Relaxed surfaces of Ca2AlPN4 (P21/m)

Miller indices refer to the conventional cell with roughly a = 6.2 Å, b = 5.4 Å, c = 5.6 Å, beta = 105.5°. A slab's termination, or an adsorbate's site, needn't be the most stable one. Unless it was free, the lattice is the bulk crystal's, which may come from another functional.

A (10-1) slab (6 Al, 12 Ca, 24 N and 6 P atoms), relaxed in r2SCAN:
48
Lattice="5.4565 0 0 0 7.1945 0 0 0 28.0382" pbc="T T F"
Ca 1.364 0.724 7.898
Al 1.364 3.819 7.874
N 2.765 2.805 8.141
N 5.419 2.805 8.141
N 1.364 5.608 8.155
Ca 4.092 5.22 8.265
N 4.092 0.464 8.395
P 4.092 2.043 8.731
P 1.364 5.732 9.851
N 1.364 0.14 10.331
Ca 1.364 2.593 10.365
N 0.063 4.951 10.395
N 2.665 4.951 10.395
N 4.092 2.295 10.473
Ca 4.092 7.048 10.676
Al 4.092 4.089 11.105
Al 1.364 0.383 12.233
Ca 1.364 4.652 12.648
N 1.364 2.222 12.816
N 2.79 6.716 12.937
N 5.395 6.716 12.937
Ca 4.092 1.794 13.018
N 4.092 4.351 13.026
P 4.092 5.958 13.521
P 1.364 2.371 14.517
N 1.364 3.978 15.012
Ca 1.364 6.535 15.02
N 0.062 1.613 15.101
N 2.666 1.613 15.101
N 4.092 6.108 15.222
Ca 4.092 3.677 15.391
Al 4.092 0.752 15.805
Al 1.364 4.241 16.933
Ca 1.364 1.282 17.362
N 2.792 3.378 17.643
N 5.393 3.378 17.643
N 1.364 6.034 17.565
N 4.092 0.996 17.708
Ca 4.092 5.737 17.673
P 4.092 2.597 18.187
P 1.364 6.287 19.307
N 1.364 0.671 19.643
Ca 1.364 3.11 19.773
N 4.092 2.722 19.883
N 0.037 5.524 19.897
N 2.691 5.524 19.897
Ca 4.092 0.411 20.14
Al 4.092 4.511 20.165

A (101) slab (6 Al, 12 Ca, 24 N and 6 P atoms), relaxed in r2SCAN:
48
Lattice="5.4565 0 0 0 9.3964 0 0 0 25.6446" pbc="T T F"
N 1.364 0.722 7.647
Al 1.364 2.525 7.797
Ca 4.092 1.377 8.009
N 2.767 3.452 8.332
N 5.417 3.452 8.332
Ca 1.364 5.548 8.641
P 4.092 4.015 9.145
P 1.364 0.101 9.198
N 4.092 5.62 9.259
N 1.364 7.833 9.316
Ca 4.092 7.949 9.741
N 0.05 0.712 9.962
N 2.678 0.712 9.962
Ca 1.364 3 10.517
N 4.092 3.257 10.696
Al 4.092 1.363 10.907
Al 1.364 7.129 11.102
N 1.364 5.229 11.301
Ca 4.092 5.559 11.607
N 2.793 7.819 11.977
N 5.392 7.819 11.977
Ca 1.364 0.479 12.25
N 4.092 0.672 12.718
P 4.092 8.359 12.765
N 1.364 2.94 12.926
P 1.364 4.65 12.879
Ca 4.092 3.133 13.395
N 0.065 5.189 13.668
N 2.664 5.189 13.668
Ca 1.364 7.449 14.037
N 4.092 7.779 14.343
Al 4.092 5.88 14.543
Al 1.364 2.249 14.737
N 1.364 0.355 14.949
Ca 4.092 0.612 15.128
N 2.779 2.9 15.683
N 5.406 2.9 15.683
Ca 1.364 5.059 15.904
N 4.092 5.175 16.328
P 4.092 3.51 16.446
N 1.364 7.388 16.385
P 1.364 8.993 16.499
Ca 4.092 7.46 17.004
N 0.039 0.16 17.313
N 2.689 0.16 17.313
Ca 1.364 2.235 17.635
Al 4.092 1.087 17.847
N 4.092 2.89 17.997

A (10-2) slab (8 Al, 16 Ca, 32 N and 8 P atoms), relaxed in r2SCAN:
64
Lattice="5.4565 0 0 0 12.0275 0 0 0 26.9458" pbc="T T F"
N 1.364 6.409 7.52
Al 1.364 4.664 7.947
Ca 4.092 5.815 7.943
N 2.772 3.849 8.62
N 5.413 3.849 8.62
N 1.364 8.882 8.87
P 1.364 7.249 8.96
Ca 1.364 1.821 9.204
Ca 4.092 8.683 9.431
P 4.092 3.376 9.485
N 4.092 1.812 9.798
N 0.043 6.733 9.811
N 2.685 6.733 9.811
Al 1.364 9.959 10.389
N 1.364 11.846 10.364
Ca 1.364 4.576 10.721
Ca 4.092 11.674 10.683
Al 4.092 6.227 10.863
N 4.092 4.333 10.956
N 2.8 9.417 11.428
N 5.384 9.417 11.428
N 1.364 2.299 11.639
P 1.364 0.623 11.83
Ca 1.364 7.409 11.975
Ca 4.092 2.209 12.134
P 4.092 8.964 12.304
N 4.092 7.282 12.488
N 0.064 0.166 12.678
N 2.665 0.166 12.678
N 1.364 5.225 13.135
Al 1.364 3.289 13.288
Ca 1.364 10.081 13.388
Ca 4.092 4.904 13.558
Al 4.092 11.696 13.657
N 4.092 9.76 13.811
N 2.792 2.791 14.268
N 5.393 2.791 14.268
N 1.364 7.703 14.458
P 1.364 6.02 14.641
Ca 1.364 0.748 14.811
Ca 4.092 7.575 14.971
P 4.092 2.334 15.116
N 4.092 0.658 15.307
N 0.072 5.567 15.518
N 2.656 5.567 15.518
N 1.364 10.652 15.989
Al 1.364 8.757 16.083
Ca 4.092 10.409 16.225
Ca 1.364 3.31 16.263
N 4.092 3.139 16.582
Al 4.092 5.026 16.557
N 1.364 1.145 17.148
N 2.771 8.251 17.135
N 5.414 8.251 17.135
Ca 1.364 6.302 17.515
P 1.364 11.608 17.461
Ca 4.092 1.136 17.741
P 4.092 7.736 17.986
N 4.092 6.103 18.075
N 0.043 11.135 18.326
N 2.685 11.135 18.326
Ca 1.364 9.17 19.002
Al 4.092 10.321 18.998
N 4.092 8.575 19.426
